Relaxed point defects in B2Be2O5 (P21)

Each is one defect in a periodic cell, named by the atoms that it adds and removes. Nearby atoms may have rearranged, and its site needn't be the most stable one. Unless it was free, the lattice is the bulk crystal's, which may come from another functional.

O in place of one Be atom (B24Be23O61, charge -3, atomic moments summing to 0.9 μB), loosely relaxed in r2SCAN:
108
Lattice="-6.8623 0 6.4974 -6.9076 0 -6.5381 4.59 -8.5316 0.0136" pbc="T T T"
O -3.26 -6.885 -5.4
Be -3.114 -8.481 -5.328
O -6.111 -0.238 -5.253
O -8.668 -0.437 -4.231
Be -3.748 -2.118 -4.005
Be -3.786 -6.513 -3.948
O -3.911 -4.825 -3.929
B -5.312 -4.307 -3.942
O -3.887 -0.508 -3.93
B -5.365 -0.073 -3.924
O -5.318 -7.086 -3.7
O -5.094 -2.885 -3.663
Be -8.354 -1.933 -3.749
O -0.695 -7.102 -3.629
O -7.211 -2.899 -2.98
O -6.107 -5.001 -2.926
O -1.544 -4.926 -2.905
O -5.985 -0.796 -2.943
B -6.056 -6.435 -2.652
O -2.874 -2.642 -2.663
B -5.995 -2.186 -2.719
O -2.92 -6.812 -2.642
B -1.538 -6.453 -2.615
Be -7.564 -4.318 -2.616
Be -3.022 -4.311 -2.579
Be -3.051 -0.028 -2.617
O -8.205 -1.383 -2.279
O -5.424 -6.657 -1.338
O -0.851 -6.65 -1.287
Be -3.786 -6.421 -1.307
Be 0.731 -6.361 -1.251
Be -8.425 -6.345 -1.261
O -0.833 -2.456 -1.299
O -10.175 -2.421 -1.265
O -5.426 -2.433 -1.3
Be -3.868 -2.08 -1.254
O -8.203 -4.782 -1.233
O -3.607 -4.782 -1.187
O 0.951 -4.792 -1.186
O -3.674 -0.502 -1.24
Be -8.694 -1.807 -0.966
O -8.811 -0.318 -0.48
O -7.498 -7.027 -0.176
O 1.671 -7.028 -0.156
O -7.537 -2.751 -0.204
O -2.919 -2.755 -0.168
O -2.898 -6.979 -0.1
B -6.166 -6.374 -0.072
B -7.591 -4.217 -0.061
B -6.229 -2.101 -0.093
B -7.656 -8.52 0.009
B 1.565 -8.525 -0.049
B -1.587 -6.352 -0.007
B 2.987 -6.366 0.002
B 1.549 -4.26 0.017
B -2.989 -4.235 -0.014
B -10.889 -2.133 -0.02
B -1.598 -2.102 -0.009
O -1.696 -0.618 -0.011
O -10.888 -4.883 0.089
O -6.268 -4.879 0.086
O -1.662 -4.868 0.145
O -11.011 -0.688 0.147
O -6.369 -0.619 0.071
B -3.079 -8.431 0.192
Be -5.153 -8.494 0.881
O -5.523 -6.916 1.084
O -10.13 -2.662 1.095
O -5.586 -2.625 1.123
O -0.975 -2.602 1.143
Be -0.779 -8.486 1.164
O -0.962 -6.909 1.169
O -8.317 -4.517 1.242
Be -9.923 -4.237 1.188
Be -5.327 -4.193 1.18
O -3.818 -0.268 1.186
O -3.734 -4.498 1.282
O 0.848 -4.547 1.302
Be -0.745 -4.134 1.267
O -8.219 -0.169 1.532
Be -6.111 -6.462 2.486
Be -6.109 -2.128 2.518
B -3.061 -0.019 2.49
Be -1.495 -6.399 2.555
O -6.226 -4.776 2.588
O -1.656 -4.795 2.631
B -7.649 -4.273 2.559
B -3.052 -4.248 2.607
O -6.184 -0.495 2.671
B -2.999 -8.509 2.761
O -7.563 -2.792 2.844
O -2.974 -2.828 2.924
O -2.912 -7.043 2.987
O -3.871 -4.932 3.623
O -3.839 -0.695 3.585
O -8.391 -0.669 3.742
O -5.18 -6.9 3.836
O -5.227 -2.644 3.846
O -0.581 -6.909 3.869
B -3.77 -6.377 3.931
Be -5.336 -4.277 3.932
B -8.341 -2.151 3.919
B -3.773 -2.148 3.918
Be -5.261 -0.02 3.957
O -3.125 -6.626 5.236
Be -6.146 -2.086 5.264
O -5.936 -0.507 5.307
O -5.28 -2.786 6.397

O in place of one B atom (B23Be24O61, charge +1), loosely relaxed in r2SCAN:
108
Lattice="-6.8623 0 6.4974 -6.9076 0 -6.5381 4.59 -8.5316 0.0136" pbc="T T T"
O -3.277 -6.939 -5.354
Be -3.088 -8.502 -5.252
O -6.214 -0.473 -4.93
Be -3.85 -6.424 -3.975
Be -3.853 -2.156 -3.988
O -3.973 -4.781 -3.885
B -5.391 -4.285 -3.926
O -8.58 -0.518 -3.87
O -3.971 -0.509 -3.909
B -5.392 -0.017 -3.848
O -5.318 -7.088 -3.636
O -0.724 -7.091 -3.619
O -5.305 -2.819 -3.629
O -1.598 -4.951 -2.896
O -6.193 -4.949 -2.904
O -6.155 -0.677 -2.769
O -7.515 -2.631 -2.667
O -2.93 -2.643 -2.662
O -2.943 -6.912 -2.647
B -6.109 -6.406 -2.615
B -1.522 -6.413 -2.6
Be -7.644 -4.259 -2.593
Be -3.059 -4.287 -2.557
B -6.093 -2.168 -2.586
Be -3.051 -0.02 -2.555
Be -7.668 -0.01 -2.542
O -10.016 -2.477 -1.354
O -5.477 -6.657 -1.3
O -0.862 -6.672 -1.295
Be -8.488 -6.259 -1.29
O -5.437 -2.421 -1.286
O -0.843 -2.402 -1.302
Be -8.426 -2.093 -1.263
Be -3.867 -6.353 -1.227
Be 0.73 -6.377 -1.226
O -3.634 -4.787 -1.181
O 0.959 -4.801 -1.165
O -8.242 -4.694 -1.209
Be -3.843 -2.1 -1.233
O -8.256 -0.517 -1.175
O -3.626 -0.53 -1.179
O -12.079 -2.807 -0.178
O -2.9 -2.778 -0.154
O -12.131 -0.107 -0.161
O 1.684 -7.052 -0.139
O -2.92 -7.036 -0.142
O -7.595 -6.666 -0.104
O -7.503 -2.727 -0.14
B -10.744 -2.259 -0.089
B -3.012 -8.51 0.006
B 1.6 -8.528 0.012
B -1.599 -6.385 -0.016
B 3.001 -6.411 0.002
B -6.206 -6.294 -0.041
B -2.995 -4.257 -0.006
B 1.592 -4.305 0.028
B -7.584 -4.195 -0.016
B -6.179 -2.099 -0.013
B -1.591 -2.128 -0.003
O -10.737 -0.717 -0.023
O -10.859 -4.931 0.112
O -1.681 -4.908 0.127
O -6.24 -4.811 0.092
O -1.673 -0.65 0.141
O -6.278 -0.624 0.116
O -5.6 -6.907 1.124
O -10.136 -2.678 1.122
Be -0.726 -8.477 1.193
Be -5.34 -8.447 1.229
O -0.958 -6.916 1.162
Be -9.912 -4.265 1.211
Be -5.312 -4.187 1.212
Be -0.741 -4.236 1.22
O -0.96 -2.67 1.163
O -5.538 -2.621 1.164
O -8.316 -4.517 1.263
O -3.736 -4.537 1.277
O 0.856 -4.546 1.301
O -8.345 -0.259 1.276
O -3.733 -0.27 1.287
Be -6.141 -6.414 2.52
Be -1.542 -6.408 2.53
Be -1.524 -2.153 2.538
Be -6.13 -2.147 2.527
O -6.247 -4.778 2.616
O -1.657 -4.777 2.636
B -7.664 -4.282 2.576
B -3.076 -4.288 2.58
O -6.248 -0.507 2.634
B -7.675 -0.009 2.58
B -3.074 -0.02 2.597
O -2.996 -7.083 2.869
O -7.58 -2.815 2.863
O -2.995 -2.821 2.856
O -3.87 -4.956 3.612
O -8.454 -0.681 3.614
O -3.875 -0.701 3.626
O -5.212 -6.914 3.846
Be -0.696 -8.511 3.855
O -0.629 -6.905 3.882
B -3.795 -6.418 3.894
Be -5.328 -4.323 3.936
O -5.211 -2.668 3.857
B -3.783 -2.178 3.882
B -8.38 -2.148 3.88
O -3.13 -6.672 5.202
Be -6.124 -2.281 5.236
O -5.875 -0.589 5.271

O in place of one B atom (B23Be24O61, charge -1), loosely relaxed in r2SCAN:
108
Lattice="-6.8623 0 6.4974 -6.9076 0 -6.5381 4.59 -8.5316 0.0136" pbc="T T T"
O -6.361 -0.507 -5.576
O -3.308 -6.924 -5.358
Be -3.193 -8.48 -5.334
O -5.536 -0.564 -4.224
Be -3.829 -6.416 -3.96
Be -3.757 -2.095 -3.967
O -3.967 -4.794 -3.88
B -5.382 -4.308 -3.927
O -8.578 -0.516 -3.915
O -5.314 -7.091 -3.644
O -0.708 -6.831 -3.619
O -5.285 -2.877 -3.616
O -6.249 -0.793 -2.999
O -6.19 -4.973 -2.898
O -1.602 -4.84 -2.821
O -2.948 -6.882 -2.65
O -7.54 -2.703 -2.663
Be -3.067 -8.488 -2.596
B -6.107 -6.429 -2.609
B -1.453 -6.341 -2.628
Be -7.665 -4.328 -2.56
O -2.905 -2.638 -2.62
B -6.112 -2.268 -2.623
Be -2.994 -0.005 -2.552
Be -3.052 -4.258 -2.533
O -5.456 -6.69 -1.303
O -0.855 -6.648 -1.266
Be 0.729 -6.364 -1.252
O -10.034 -2.379 -1.312
O -5.453 -2.41 -1.319
O -0.84 -2.424 -1.258
Be -3.845 -2.081 -1.266
Be -8.45 -6.38 -1.225
Be -3.849 -6.36 -1.246
O -8.231 -4.808 -1.169
O -3.66 -4.784 -1.164
O 0.959 -4.788 -1.168
Be -8.441 -2.093 -1.244
O -8.179 -0.525 -1.226
O -3.666 -0.511 -1.193
O -12.093 -2.792 -0.179
O -7.501 -2.778 -0.158
O -7.524 -7.084 -0.138
O -2.912 -7.041 -0.149
O 1.659 -7.04 -0.133
O -2.935 -2.777 -0.144
B -12.213 -0.027 -0.095
B -2.981 -8.516 -0.003
B 1.543 -8.522 -0.004
B -6.189 -6.42 0.001
B -1.593 -6.38 -0.021
B 2.975 -6.391 0.001
B -7.597 -4.268 0.012
B -3.02 -4.256 0.009
B 1.586 -4.265 0.011
B -10.791 -2.129 -0.013
B -6.184 -2.123 -0.03
B -1.618 -2.137 -0.007
O -10.867 -4.915 0.11
O -6.289 -4.926 0.134
O -1.702 -4.901 0.145
O -1.753 -0.656 0.109
O -6.251 -0.638 0.094
O -10.92 -0.662 0.171
O -10.147 -2.686 1.132
O -5.545 -2.656 1.137
Be -0.749 -8.481 1.215
O -5.535 -6.922 1.153
O -0.967 -6.913 1.168
Be -9.924 -4.239 1.213
Be -5.35 -4.239 1.236
Be -0.75 -4.235 1.228
O -1.001 -2.676 1.179
Be -5.329 -8.502 1.297
O -8.329 -4.521 1.297
O -3.747 -4.535 1.3
O 0.847 -4.548 1.3
O -8.284 -0.276 1.264
O -3.761 -0.265 1.282
Be -6.173 -6.444 2.543
Be -1.537 -6.421 2.545
Be -6.105 -2.149 2.521
O -1.662 -4.79 2.648
O -6.22 -4.719 2.63
B -7.66 -4.255 2.614
B -3.082 -4.289 2.603
Be -1.546 -2.168 2.552
O -10.405 -0.573 2.646
O -6.201 -0.502 2.585
B -7.636 -0.023 2.586
B -3.088 -0.015 2.584
O -2.981 -7.081 2.881
O -7.565 -2.779 2.87
O -2.994 -2.822 2.891
O -3.854 -4.947 3.641
O -3.858 -0.686 3.614
O -8.309 -0.668 3.704
O -5.18 -6.892 3.884
O -0.618 -6.916 3.874
B -3.786 -6.419 3.914
Be -5.329 -4.289 3.947
O -5.195 -2.646 3.855
B -8.34 -2.13 3.921
B -3.787 -2.148 3.916
Be -5.314 -0.017 3.896
O -3.125 -6.678 5.228
O -5.868 -0.543 5.233
Be -6.117 -2.108 5.264

O in place of one B atom (B23Be24O61, charge -3), loosely relaxed in r2SCAN:
108
Lattice="-6.8623 0 6.4974 -6.9076 0 -6.5381 4.59 -8.5316 0.0136" pbc="T T T"
O -3.208 -6.835 -5.415
O -6.079 -0.368 -5.022
Be -3.836 -6.538 -4.04
Be -3.869 -2.152 -3.973
O -4.016 -4.808 -3.877
B -5.419 -4.268 -3.947
B -5.455 -0.059 -3.893
O -8.692 -0.569 -3.752
O -3.949 -0.529 -3.836
O -5.343 -7.094 -3.63
O -0.728 -7.087 -3.568
O -5.323 -2.812 -3.629
O -6.246 -4.905 -2.955
O -1.633 -4.959 -2.884
O -6.164 -0.693 -2.755
O -7.539 -2.634 -2.667
O -2.959 -6.925 -2.643
B -6.124 -6.352 -2.63
B -1.542 -6.434 -2.586
Be -3.092 -4.297 -2.568
Be -7.687 -4.24 -2.596
O -2.963 -2.665 -2.642
B -6.119 -2.14 -2.585
Be -7.679 -0.053 -2.61
Be -3.077 -0.05 -2.543
Be -7.19 -8.467 -1.874
O -0.888 -6.669 -1.261
O -5.481 -6.443 -1.328
Be -8.474 -6.24 -1.276
O -5.466 -2.454 -1.273
O -0.897 -2.453 -1.285
O -10.058 -2.436 -1.345
Be -8.464 -2.076 -1.269
Be 0.723 -6.402 -1.208
Be -3.887 -6.349 -1.241
O -3.624 -4.786 -1.18
O 0.912 -4.828 -1.175
O -8.267 -4.676 -1.21
Be -3.882 -2.09 -1.22
O -8.181 -0.542 -1.192
O -3.689 -0.524 -1.177
O -5.957 -8.491 -0.847
O 1.679 -7.059 -0.131
O -2.946 -7.035 -0.136
O -7.671 -6.813 -0.104
O -2.96 -2.788 -0.133
O -7.541 -2.727 -0.128
B -3.023 -8.529 0.001
B -1.626 -6.396 0.017
B 2.996 -6.403 0.011
B -6.321 -6.347 -0.01
B 1.55 -4.272 -0.011
B -7.628 -4.2 0.001
B -3.022 -4.249 0.003
B -10.778 -2.251 -0.044
B -6.207 -2.103 -0.004
B -1.635 -2.082 0.011
B -2.985 -0.028 0.023
O -10.91 -4.902 0.076
O -6.318 -4.833 0.143
O -1.747 -0.684 0.104
O -6.28 -0.632 0.114
Be -8.502 -8.192 0.209
O -1.711 -4.913 0.155
O -10.798 -0.841 0.236
O -5.651 -6.908 1.15
O -0.992 -6.927 1.192
Be -9.977 -4.326 1.227
Be -5.37 -4.207 1.225
Be -0.778 -4.222 1.236
O -10.194 -2.767 1.167
O -1.007 -2.678 1.173
O -5.579 -2.645 1.175
Be -5.389 -8.481 1.253
Be -0.784 -8.52 1.293
O -3.78 -4.556 1.277
O -8.361 -4.517 1.281
O 0.82 -4.531 1.283
O -8.384 -0.254 1.258
O -3.772 -0.272 1.279
Be -6.177 -6.436 2.545
Be -1.546 -2.086 2.518
O -6.341 -0.55 2.519
Be -1.536 -6.489 2.606
O -6.285 -4.792 2.635
B -7.7 -4.285 2.587
B -3.108 -4.301 2.59
Be -6.15 -2.11 2.564
B -7.672 -0.055 2.572
B -3.116 -0.064 2.605
O -1.694 -4.808 2.654
O -3.019 -7.098 2.88
O -3.022 -2.856 2.862
O -7.615 -2.833 2.879
O -4.011 -0.773 3.517
O -3.918 -4.965 3.604
O -8.481 -0.709 3.616
O -5.225 -6.93 3.862
O -0.601 -6.886 3.942
B -3.813 -6.432 3.899
O -5.249 -2.692 3.853
B -8.397 -2.162 3.916
B -3.849 -2.18 3.861
Be -5.381 -4.296 3.955
O -3.14 -6.636 5.189
Be -6.201 -2.005 5.335
O -6.086 -0.498 5.367
O -5.214 -2.817 6.331

O in place of one B atom (B23Be24O61, charge -5), loosely relaxed in r2SCAN:
108
Lattice="-6.8623 0 6.4974 -6.9076 0 -6.5381 4.59 -8.5316 0.0136" pbc="T T T"
O -6.335 -0.626 -6.11
O -3.23 -6.911 -5.362
Be -2.867 -8.517 -5.239
Be -3.858 -2.099 -3.969
O -8.856 -0.584 -3.992
O -6.729 -0.513 -4.017
Be -3.815 -6.57 -3.923
O -3.97 -4.792 -3.894
B -5.373 -4.281 -3.92
Be -7.757 -1.622 -3.915
O -5.363 -7.064 -3.681
O -5.259 -2.883 -3.569
O -0.722 -7.001 -3.535
Be -5.454 -0.1 -3.478
O -6.2 -4.94 -2.911
O -1.586 -4.866 -2.826
B -6.109 -6.406 -2.662
O -2.95 -6.754 -2.62
B -1.563 -6.385 -2.586
Be -7.658 -4.207 -2.577
O -7.427 -2.602 -2.586
O -2.93 -2.634 -2.617
Be -3.033 -0.049 -2.589
Be -3.076 -4.288 -2.537
B -5.931 -2.225 -2.372
O -5.489 -0.968 -2.239
O -10.05 -2.425 -1.362
O -5.465 -6.654 -1.329
Be -8.443 -6.372 -1.297
Be -3.816 -6.429 -1.311
Be -8.451 -2.003 -1.312
O -0.87 -6.629 -1.239
Be 0.727 -6.366 -1.204
O -8.237 -4.797 -1.199
O -3.645 -4.792 -1.155
O 0.951 -4.802 -1.16
O -0.903 -2.35 -1.206
Be -3.957 -2.016 -1.212
O -3.543 -0.484 -1.172
O -5.416 -2.778 -1.062
O -8.376 -0.525 -1.067
B -12.206 -0.033 -0.329
O -7.526 -7.072 -0.222
O -2.935 -7.044 -0.133
O 1.681 -7.014 -0.097
O -7.569 -2.808 -0.12
O -2.977 -2.766 -0.091
B -10.782 -2.122 -0.097
B 1.58 -8.514 0.044
B -6.213 -6.412 -0.047
B -1.641 -6.376 -0.005
B 3.006 -6.398 0.035
B -7.634 -4.265 0.005
B -3.051 -4.245 0.023
B 1.579 -4.233 0.001
B -6.228 -2.221 0.045
O -10.878 -0.651 0.03
B -7.653 -0.039 -0.046
O -10.865 -4.904 0.11
B -1.691 -2.086 0.104
O -6.325 -0.729 0.11
O -6.329 -4.941 0.157
O -1.716 -4.882 0.17
O -1.769 -0.639 0.205
Be -0.831 -8.501 1.147
O -5.602 -6.93 1.14
O -10.172 -2.654 1.122
Be -5.402 -8.526 1.226
O -1.013 -6.909 1.17
Be -9.967 -4.223 1.24
O -5.635 -2.707 1.249
O -0.962 -2.63 1.203
O -3.886 -0.235 1.2
O -3.788 -4.577 1.295
O -8.367 -4.535 1.311
O 0.837 -4.513 1.297
Be -5.377 -4.259 1.261
Be -0.78 -4.16 1.264
O -8.362 -0.252 1.315
Be -1.555 -6.386 2.539
O -6.273 -0.506 2.518
B -3.155 -0.111 2.526
Be -6.197 -6.455 2.551
O -6.271 -4.795 2.645
B -7.681 -4.259 2.629
B -3.1 -4.248 2.619
Be -6.118 -2.168 2.622
O -10.67 -0.515 2.576
B -7.681 -0.025 2.565
O -1.664 -4.775 2.656
O -2.998 -7.077 2.891
O -3.039 -2.889 2.876
O -7.592 -2.801 2.924
O -3.962 -0.745 3.507
O -3.885 -4.985 3.638
O -8.393 -0.671 3.66
Be -5.294 -0.001 3.689
O -0.63 -6.881 3.811
O -5.187 -2.736 3.774
B -3.825 -2.212 3.83
O -5.203 -6.922 3.875
B -3.804 -6.423 3.917
Be -5.343 -4.27 3.963
B -8.375 -2.131 3.972
O -5.783 -0.505 4.934
O -3.125 -6.678 5.222
Be -6.358 -1.72 5.776
O -5.19 -2.785 6.32

O in place of one B atom (B23Be24O61, charge +2, atomic moments summing to 0.8 μB), loosely relaxed in r2SCAN:
108
Lattice="-6.8623 0 6.4974 -6.9076 0 -6.5381 4.59 -8.5316 0.0136" pbc="T T T"
O -3.271 -6.945 -5.356
Be -3.13 -8.503 -5.238
O -6.2 -0.469 -4.899
Be -3.851 -6.423 -3.975
Be -3.849 -2.165 -3.987
O -3.972 -4.784 -3.886
B -5.39 -4.295 -3.933
O -8.586 -0.52 -3.872
O -3.96 -0.501 -3.909
B -0.753 -8.513 -3.808
O -5.323 -7.089 -3.625
O -0.714 -7.082 -3.613
O -5.307 -2.825 -3.638
O -6.191 -4.953 -2.904
O -1.596 -4.948 -2.896
O -6.173 -0.683 -2.828
O -7.517 -2.639 -2.666
O -2.93 -2.64 -2.668
O -2.943 -6.909 -2.648
B -6.113 -6.403 -2.609
B -1.526 -6.401 -2.59
Be -7.642 -4.269 -2.595
Be -3.058 -4.284 -2.555
B -6.097 -2.195 -2.594
Be -3.11 -8.527 -2.533
Be -3.029 -0.015 -2.539
O -10.016 -2.477 -1.352
O -5.478 -6.658 -1.289
O -0.863 -6.676 -1.295
Be -8.502 -6.27 -1.33
O -5.439 -2.401 -1.3
O -0.835 -2.396 -1.303
Be -8.423 -2.091 -1.261
Be 0.729 -6.381 -1.223
Be -3.86 -6.344 -1.226
O -3.637 -4.782 -1.179
O 0.957 -4.807 -1.164
O -8.237 -4.707 -1.195
Be -3.839 -2.097 -1.236
O -8.262 -0.512 -1.176
O -3.628 -0.525 -1.178
O -12.081 -2.825 -0.179
O -2.899 -2.779 -0.155
O -12.078 -0.127 -0.163
O 1.684 -7.057 -0.136
O -2.926 -7.035 -0.139
O -7.609 -6.611 -0.082
O -7.505 -2.731 -0.143
B -10.746 -2.325 -0.109
B -3.012 -8.505 0.008
B 1.597 -8.53 0.016
B -1.603 -6.385 -0.017
B 3.001 -6.42 -0.004
B -6.178 -6.263 -0.043
B -2.993 -4.257 -0.004
B 1.587 -4.332 0.034
B -7.578 -4.189 -0.005
B -6.183 -2.092 -0.019
B -1.594 -2.13 -0.003
O -10.8 -0.704 -0.031
O -10.856 -4.941 0.112
O -1.679 -4.91 0.126
O -6.226 -4.8 0.097
O -1.672 -0.653 0.142
O -6.281 -0.62 0.111
O -5.613 -6.903 1.119
O -10.135 -2.671 1.109
Be -0.726 -8.471 1.183
O -0.96 -6.914 1.159
Be -9.914 -4.274 1.217
Be -5.302 -4.168 1.218
Be -0.744 -4.236 1.221
O -0.955 -2.664 1.163
O -5.536 -2.608 1.156
Be -5.322 -8.426 1.254
O 0.851 -4.56 1.3
O -8.316 -4.511 1.266
O -3.736 -4.536 1.279
O -8.351 -0.258 1.275
O -3.738 -0.271 1.288
Be -6.129 -6.395 2.528
Be -1.548 -6.408 2.521
Be -1.534 -2.164 2.538
Be -6.134 -2.147 2.521
O -6.243 -4.771 2.619
O -1.656 -4.78 2.64
B -7.66 -4.277 2.58
B -3.074 -4.29 2.578
O -6.252 -0.51 2.637
B -7.672 -0.004 2.581
B -3.083 -0.017 2.593
O -2.999 -7.08 2.867
O -7.582 -2.812 2.863
O -2.999 -2.822 2.861
O -3.865 -4.957 3.612
O -8.449 -0.679 3.613
O -3.877 -0.702 3.628
Be -0.696 -8.515 3.839
O -5.211 -6.915 3.843
O -0.635 -6.912 3.893
B -3.799 -6.417 3.893
Be -5.323 -4.332 3.937
O -5.211 -2.673 3.853
B -3.79 -2.179 3.877
B -8.382 -2.145 3.877
O -3.127 -6.678 5.199
Be -6.12 -2.322 5.221
O -5.862 -0.596 5.302

O in place of one B atom (B23Be24O61, charge -2, atomic moments summing to 0.9 μB), loosely relaxed in r2SCAN:
108
Lattice="-6.8623 0 6.4974 -6.9076 0 -6.5381 4.59 -8.5316 0.0136" pbc="T T T"
O -6.335 -0.566 -5.826
O -3.277 -6.932 -5.354
Be -3.033 -8.509 -5.328
Be -3.812 -6.424 -3.965
Be -8.432 -2.161 -3.973
Be -3.815 -2.05 -3.982
O -6.076 -0.249 -4.025
O -3.967 -4.768 -3.874
B -5.38 -4.26 -3.924
O -8.579 -0.537 -3.879
O -5.291 -7.086 -3.658
O -0.703 -6.818 -3.632
O -5.307 -2.803 -3.616
O -6.178 -4.949 -2.906
O -1.601 -4.846 -2.823
O -2.938 -6.883 -2.637
B -6.086 -6.417 -2.631
B -1.466 -6.351 -2.625
Be -7.654 -4.314 -2.559
O -7.536 -2.699 -2.643
O -2.909 -2.631 -2.618
O -6.233 -0.757 -2.596
Be -3.044 -0.034 -2.597
Be -3.051 -4.247 -2.536
B -6.099 -2.211 -2.548
Be -7.655 0 -2.54
O -5.44 -6.67 -1.323
O -0.846 -6.649 -1.275
Be -3.837 -6.363 -1.251
Be 0.747 -6.378 -1.253
O -5.43 -2.499 -1.26
O -10.031 -2.415 -1.333
O -0.841 -2.407 -1.255
Be -3.841 -2.092 -1.252
Be -8.435 -6.39 -1.24
O -8.222 -4.814 -1.173
O -3.641 -4.787 -1.164
O 0.97 -4.802 -1.169
Be -8.456 -2.09 -1.233
O -8.28 -0.515 -1.153
O -3.662 -0.524 -1.192
O -7.501 -7.088 -0.182
B -12.211 -0.062 -0.163
O -2.907 -7.041 -0.143
O 1.676 -7.048 -0.132
O -7.506 -2.785 -0.15
O -2.925 -2.783 -0.137
B -3.016 -8.526 0.02
B -6.189 -6.428 -0.019
B -1.587 -6.388 -0.025
B 2.996 -6.407 0.012
B -7.594 -4.273 0.011
B -3.008 -4.256 0.009
B 1.602 -4.261 0.001
B -10.783 -2.125 -0.032
B -6.18 -2.147 -0.012
B -1.611 -2.12 0.01
B -3.034 -0.004 -0.014
O -10.857 -4.924 0.114
O -6.287 -4.929 0.132
O -1.69 -4.905 0.144
O -10.881 -0.669 0.104
O -6.273 -0.661 0.09
O -1.768 -0.663 0.147
O -5.534 -6.927 1.136
O -10.157 -2.681 1.13
Be -0.751 -8.497 1.195
O -0.96 -6.922 1.157
Be -9.927 -4.228 1.218
Be -5.349 -4.25 1.238
Be -0.74 -4.226 1.225
O -5.55 -2.669 1.162
O -0.994 -2.678 1.188
Be -5.382 -8.527 1.295
O -8.331 -4.524 1.298
O -3.743 -4.547 1.296
O 0.858 -4.519 1.3
O -8.297 -0.274 1.286
O -3.761 -0.265 1.279
Be -6.152 -6.464 2.53
Be -1.526 -6.421 2.535
Be -6.102 -2.154 2.537
O -1.652 -4.793 2.643
O -6.219 -4.732 2.631
B -7.657 -4.26 2.614
B -3.072 -4.293 2.599
O -10.506 -0.555 2.616
O -6.204 -0.507 2.555
B -7.643 -0.028 2.585
B -3.058 -0.033 2.578
O -2.97 -7.083 2.883
O -7.564 -2.787 2.876
O -2.981 -2.835 2.876
O -3.848 -4.957 3.634
O -3.842 -0.703 3.586
O -8.328 -0.67 3.69
O -0.593 -6.903 3.836
O -5.183 -2.667 3.833
Be -5.271 -0.008 3.813
O -5.176 -6.904 3.874
B -3.779 -6.43 3.915
Be -5.322 -4.293 3.946
B -3.781 -2.164 3.9
B -8.347 -2.125 3.922
O -5.793 -0.544 5.096
O -3.115 -6.687 5.226
Be -6.126 -2.062 5.28
O -5.173 -2.8 6.329

O in place of one B atom (B23Be24O61, charge -4, atomic moments summing to 0.9 μB), loosely relaxed in r2SCAN:
108
Lattice="-6.8623 0 6.4974 -6.9076 0 -6.5381 4.59 -8.5316 0.0136" pbc="T T T"
O -6.484 -0.52 -6.204
O -3.264 -6.909 -5.355
Be -3.05 -8.505 -5.25
O -6.5 -0.78 -4.314
Be -7.771 -1.744 -4.01
O -8.695 -0.485 -4.032
Be -3.821 -6.501 -3.922
O -3.97 -4.775 -3.882
B -5.373 -4.255 -3.883
Be -3.841 -2.118 -3.95
O -3.823 -0.53 -3.857
O -5.341 -7.062 -3.679
O -0.74 -7.004 -3.584
Be -5.396 -0.068 -3.557
O -5.243 -2.845 -3.521
O -6.193 -4.937 -2.887
O -1.585 -4.876 -2.833
B -6.099 -6.407 -2.65
O -2.946 -6.77 -2.635
B -1.561 -6.393 -2.597
Be -7.661 -4.22 -2.573
O -7.461 -2.614 -2.617
O -2.914 -2.642 -2.602
Be -3.037 -0.048 -2.556
Be -3.066 -4.3 -2.528
B -6.008 -2.145 -2.39
O -5.885 -0.792 -2.316
O -5.461 -6.669 -1.324
O -0.871 -6.637 -1.259
Be -3.815 -6.454 -1.308
Be -8.449 -6.364 -1.285
O -10.07 -2.414 -1.329
Be -8.471 -2.004 -1.281
Be 0.715 -6.353 -1.212
O -8.236 -4.797 -1.195
O -3.651 -4.813 -1.152
O -0.896 -2.372 -1.211
Be -3.879 -2.112 -1.188
O -3.67 -0.532 -1.193
O 0.942 -4.789 -1.15
O -5.399 -2.631 -1.118
O -8.421 -0.529 -1.014
B -12.194 -0.002 -0.307
O -7.515 -7.059 -0.213
O -12.121 -2.766 -0.179
O -2.928 -7.053 -0.129
O 1.66 -7.035 -0.124
O -7.539 -2.8 -0.141
O -2.972 -2.805 -0.091
B -10.8 -2.117 -0.062
B -6.193 -6.406 -0.04
B -1.631 -6.394 -0.008
B 2.986 -6.399 0.028
B -7.619 -4.256 -0.002
B -3.047 -4.285 0.03
B 1.564 -4.227 0.018
B -6.215 -2.178 0.045
B -7.664 -0.033 -0.018
B -3.085 -0.005 0.004
O -10.887 -4.904 0.119
O -6.31 -4.929 0.145
B -1.7 -2.115 0.07
O -10.939 -0.652 0.134
O -6.332 -0.706 0.141
O -1.846 -0.671 0.148
O -1.713 -4.903 0.169
O -10.174 -2.66 1.14
Be -0.82 -8.502 1.181
O -5.592 -6.933 1.151
O -0.999 -6.92 1.17
Be -9.956 -4.227 1.232
O -5.611 -2.699 1.229
O -0.981 -2.657 1.176
O -3.86 -0.246 1.232
Be -5.389 -8.523 1.265
O -3.777 -4.578 1.308
O -8.352 -4.527 1.303
O 0.839 -4.492 1.326
Be -5.366 -4.254 1.26
Be -0.779 -4.196 1.266
O -8.36 -0.254 1.356
Be -6.189 -6.441 2.547
Be -1.545 -6.398 2.543
B -3.075 -0.071 2.534
O -6.264 -4.788 2.644
B -7.675 -4.26 2.626
B -3.085 -4.255 2.628
Be -6.101 -2.164 2.611
O -6.251 -0.505 2.555
B -7.67 -0.023 2.601
O -1.655 -4.787 2.656
O -2.987 -7.08 2.907
O -3.002 -2.885 2.891
O -7.581 -2.797 2.915
O -3.86 -0.73 3.516
O -3.88 -4.979 3.649
O -8.393 -0.672 3.696
Be -5.234 -0.008 3.705
O -0.614 -6.889 3.821
O -5.16 -2.722 3.764
B -3.796 -2.204 3.845
O -5.208 -6.92 3.876
B -3.801 -6.419 3.92
Be -5.335 -4.259 3.97
B -8.359 -2.139 3.965
O -5.684 -0.548 4.964
O -3.134 -6.679 5.232
Be -6.352 -1.749 5.751
